Relaxed point defects in ZrAl (Cmcm)

Each is one defect in a periodic cell, named by the atoms that it adds and removes. Nearby atoms may have rearranged, and its site needn't be the most stable one. Unless it was free, the lattice is the bulk crystal's, which may come from another functional.

One Zr vacancy (Al24Zr23, net moment 1.4 μB), relaxed in r2SCAN:
47
Lattice="-10.1077 0 0 5.0538 5.452 8.5488 0 21.8081 17.0976" pbc="T T T"
Zr -8.507 3.706 3.128
Zr -1.602 3.706 3.128
Zr -5.054 3.722 3.211
Al -6.804 4.679 5.295
Al -3.305 4.679 5.295
Al 0 4.655 5.397
Al -6.514 6.222 7.478
Al -3.595 6.222 7.478
Zr 0 9.174 7.474
Al 0 6.258 7.568
Zr -6.656 9.158 7.557
Zr -3.453 9.158 7.557
Zr -1.886 7.176 9.617
Zr 1.885 7.176 9.617
Al -5.054 7.441 9.617
Al -1.668 10.121 9.617
Al 1.668 10.121 9.617
Al -1.784 11.689 11.727
Al 1.783 11.689 11.727
Zr -8.355 14.663 11.688
Zr -1.753 14.663 11.688
Al -5.054 11.622 11.809
Zr -5.054 14.495 11.917
Zr 0 12.639 13.728
Al 0 15.559 13.837
Al -6.804 15.583 13.939
Al -3.305 15.583 13.939
Zr -3.348 12.647 13.995
Zr 3.347 12.647 13.995
Zr 0 19.947 15.866
Al 0 17.074 15.974
Al -6.838 17.141 16.055
Al -3.271 17.141 16.055
Zr -6.807 20.115 16.095
Zr -3.301 20.115 16.095
Zr -5.054 18.094 18.166
Zr -1.599 18.061 18.166
Zr 1.598 18.061 18.166
Al -1.473 21.017 18.166
Al 1.473 21.017 18.166
Al -5.054 21.051 18.166
Al -5.054 22.614 20.215
Al -1.46 22.578 20.305
Al 1.459 22.578 20.305
Zr -3.348 23.551 22.336
Zr 3.347 23.551 22.336
Zr 0 23.543 22.604

One Al vacancy (Al23Zr24, net moment 1.3 μB), relaxed in r2SCAN:
47
Lattice="-10.1077 0 0 5.0538 5.452 8.5488 0 21.8081 17.0976" pbc="T T T"
Zr -8.465 3.734 3.111
Zr -1.643 3.734 3.111
Zr -5.054 3.701 3.266
Al -6.806 4.677 5.326
Al -3.302 4.677 5.326
Al 0 4.669 5.324
Zr 0 9.153 7.42
Al -6.729 6.217 7.47
Al -3.379 6.217 7.47
Al 0 6.227 7.496
Zr -6.697 9.186 7.575
Zr -3.411 9.186 7.575
Zr -5.054 7.141 9.617
Zr -1.745 7.211 9.617
Zr 1.745 7.211 9.617
Al -1.585 10.131 9.617
Al 1.585 10.131 9.617
Al -5.054 11.665 11.746
Zr -8.436 14.614 11.739
Zr -1.672 14.614 11.739
Al -1.701 11.679 11.754
Al 1.701 11.679 11.754
Zr -5.054 14.606 11.797
Zr 0 12.643 13.88
Zr -3.382 12.655 13.911
Zr 3.382 12.655 13.911
Al -6.806 15.581 13.909
Al -3.302 15.581 13.909
Al 0 15.573 13.911
Al -6.755 17.131 16.03
Al -3.353 17.131 16.03
Al 0 17.117 16.038
Zr -6.726 20.066 16.045
Zr -3.382 20.066 16.045
Zr 0 20.058 15.986
Zr -1.675 18.045 18.166
Zr 1.675 18.045 18.166
Zr -5.054 18.124 18.166
Al -1.66 21.001 18.166
Al 1.66 21.001 18.166
Al -5.054 21.06 18.166
Al -5.054 22.583 20.287
Al -1.675 22.573 20.313
Al 1.675 22.573 20.313
Zr -3.382 23.559 22.422
Zr 3.382 23.559 22.422
Zr 0 23.547 22.453
